Relaxed surfaces of SrV2O5 (Pmmn)

Miller indices refer to the conventional cell with roughly a = 11.4 Å, b = 3.7 Å, c = 5.2 Å. A slab's termination, or an adsorbate's site, needn't be the most stable one. Unless it was free, the lattice is the bulk crystal's, which may come from another functional.

A (201) slab (30 O, 6 Sr and 12 V atoms, net moment 4 μB), relaxed in r2SCAN:
48
Lattice="3.7049 0 0 0 15.1783 0 0 0 27.9334" pbc="T T F"
O 0.926 12.161 7.963
O 0.926 14.807 8.571
V 0.926 13.214 9.151
O 0.926 2.705 9.411
O 0.926 5.702 9.443
Sr 2.779 0.894 9.633
V 2.779 6.265 9.693
O 2.779 13.359 9.78
O 2.779 7.93 10.213
V 0.926 4.02 10.426
Sr 0.926 9.412 10.704
O 2.779 4.623 10.774
O 0.926 12.128 10.82
V 2.779 12.362 11.432
O 0.926 0.526 11.462
O 2.779 10.526 11.914
O 0.926 3.25 12.189
V 0.926 1.462 12.822
O 2.779 13.283 12.792
O 0.926 6.26 13.172
Sr 2.779 4.365 13.351
O 0.926 9.211 13.356
O 2.779 1.708 13.453
V 2.779 9.81 13.671
V 0.926 7.492 14.262
O 0.926 0.416 14.481
O 2.779 8.091 14.578
Sr 0.926 12.938 14.582
O 2.779 11.042 14.761
V 2.779 0.662 15.111
O 0.926 4.019 15.141
O 2.779 14.052 15.745
O 0.926 6.776 16.019
O 2.779 1.598 16.471
V 0.926 4.941 16.501
O 2.779 5.175 17.113
Sr 2.779 7.89 17.23
O 0.926 12.68 17.16
V 2.779 13.282 17.508
O 0.926 9.372 17.721
O 0.926 3.943 18.154
V 0.926 11.037 18.241
Sr 0.926 1.23 18.3
O 2.779 11.6 18.491
O 2.779 14.597 18.522
V 2.779 4.088 18.782
O 2.779 2.495 19.362
O 2.779 5.141 19.97

A (011) slab (40 O, 8 Sr and 16 V atoms), relaxed in r2SCAN:
64
Lattice="6.3236 0 0 0 11.1952 0 0 0 26.1868" pbc="T T F"
O 0.337 8.397 7.706
O 0.592 0.652 7.96
O 0.591 4.943 7.956
O 3.946 1.233 8.103
O 3.944 4.365 8.104
V 0.799 6.669 8.376
Sr 4.157 8.396 8.371
V 0.798 10.118 8.378
Sr 1.978 2.797 8.67
V 5.28 1.034 8.999
V 5.279 4.564 8.999
O 2.278 6.975 9.117
O 2.279 9.818 9.117
O 5.918 2.799 9.37
O 5.536 6.534 9.356
O 5.535 10.259 9.356
O 4.414 8.396 10.805
O 4.721 0.824 10.903
O 4.721 4.774 10.902
O 1.808 1.318 10.979
O 1.807 4.28 10.979
V 5.048 6.663 11.249
V 5.047 10.129 11.249
Sr 2.005 8.397 11.291
Sr 6.154 2.799 11.859
V 3.09 1.074 11.983
V 3.089 4.524 11.982
O 0.06 6.903 12.181
O 0.06 9.889 12.181
O 3.467 6.414 12.334
O 3.466 10.379 12.334
O 3.712 2.799 12.445
O 2.236 8.396 13.741
O 2.481 0.817 13.853
O 2.48 4.781 13.853
O 5.887 1.306 14.006
O 5.887 4.292 14.006
V 2.858 6.671 14.204
V 2.858 10.121 14.204
Sr 6.117 8.396 14.328
V 0.9 1.066 14.938
Sr 3.942 2.799 14.896
V 0.899 4.532 14.938
O 4.14 6.915 15.208
O 4.139 9.877 15.207
O 1.226 6.422 15.284
O 1.226 10.371 15.284
O 1.534 2.799 15.382
O 0.413 0.936 16.83
O 0.411 4.661 16.831
O 0.029 8.396 16.817
O 3.668 1.377 17.07
O 3.67 4.221 17.069
V 0.669 6.632 17.188
V 0.667 10.161 17.187
Sr 3.969 8.398 17.517
V 5.15 1.077 17.809
Sr 1.79 2.799 17.816
V 5.148 4.526 17.811
O 2.003 6.83 18.083
O 2.001 9.962 18.083
O 5.357 6.252 18.231
O 5.356 10.543 18.227
O 5.61 2.798 18.481

A (301) slab (40 O, 8 Sr and 16 V atoms, net moment 4 μB), relaxed in r2SCAN with the first 26 atoms held:
64
Lattice="3.7049 0 0 0 19.0182 0 0 0 29.1231" pbc="T T F"
V 0.926 9.286 12.088
O 2.779 15.955 12.159
O 2.779 9.931 12.255
O 2.779 3.464 12.43
O 2.779 18.785 12.373
O 0.926 2.374 13.676
O 0.926 6.071 13.733
O 0.926 8.901 13.947
O 0.926 14.925 13.852
V 2.779 15.57 14.019
V 2.779 2.731 14.239
Sr 0.926 18.763 14.204
O 0.926 11.972 14.336
O 2.779 17.027 14.787
V 0.926 7.25 14.884
Sr 2.779 10.236 14.919
V 0.926 13.429 15.104
O 2.779 1.079 15.176
O 2.779 14.074 15.272
O 2.779 3.91 15.39
O 2.779 7.607 15.447
O 0.926 6.517 16.693
O 0.926 10.214 16.75
O 0.926 0.049 16.868
V 2.779 0.694 17.035
O 0.926 13.044 16.964
O 0.926 16.834 7.812
O 0.926 0.512 8.008
O 0.926 3.659 8.324
Sr 2.779 1.963 8.818
V 0.926 18.05 8.828
V 0.926 5.125 9.136
O 2.779 5.656 9.147
O 2.779 18.285 9.427
O 0.926 1.914 10.712
O 0.926 17.234 10.668
O 0.926 10.751 10.766
V 2.779 11.319 10.883
O 0.926 4.749 10.952
O 2.779 13.053 11.055
Sr 0.926 14.603 11.21
V 2.779 17.611 11.229
O 0.926 7.821 11.319
V 0.926 3.088 11.869
Sr 2.779 6.103 11.873
Sr 0.926 3.878 17.25
V 2.779 6.893 17.254
O 2.779 2.159 17.804
V 0.926 11.387 17.894
Sr 2.779 14.396 17.914
O 0.926 15.946 18.068
O 2.779 5.232 18.171
V 0.926 17.68 18.24
O 2.779 8.066 18.411
O 2.779 18.248 18.357
O 2.779 11.765 18.455
O 0.926 10.714 19.696
O 0.926 4.324 19.976
V 2.779 4.855 19.987
Sr 0.926 8.017 20.305
V 2.779 10.948 20.295
O 2.779 6.321 20.799
O 2.779 9.469 21.115
O 2.779 12.165 21.311
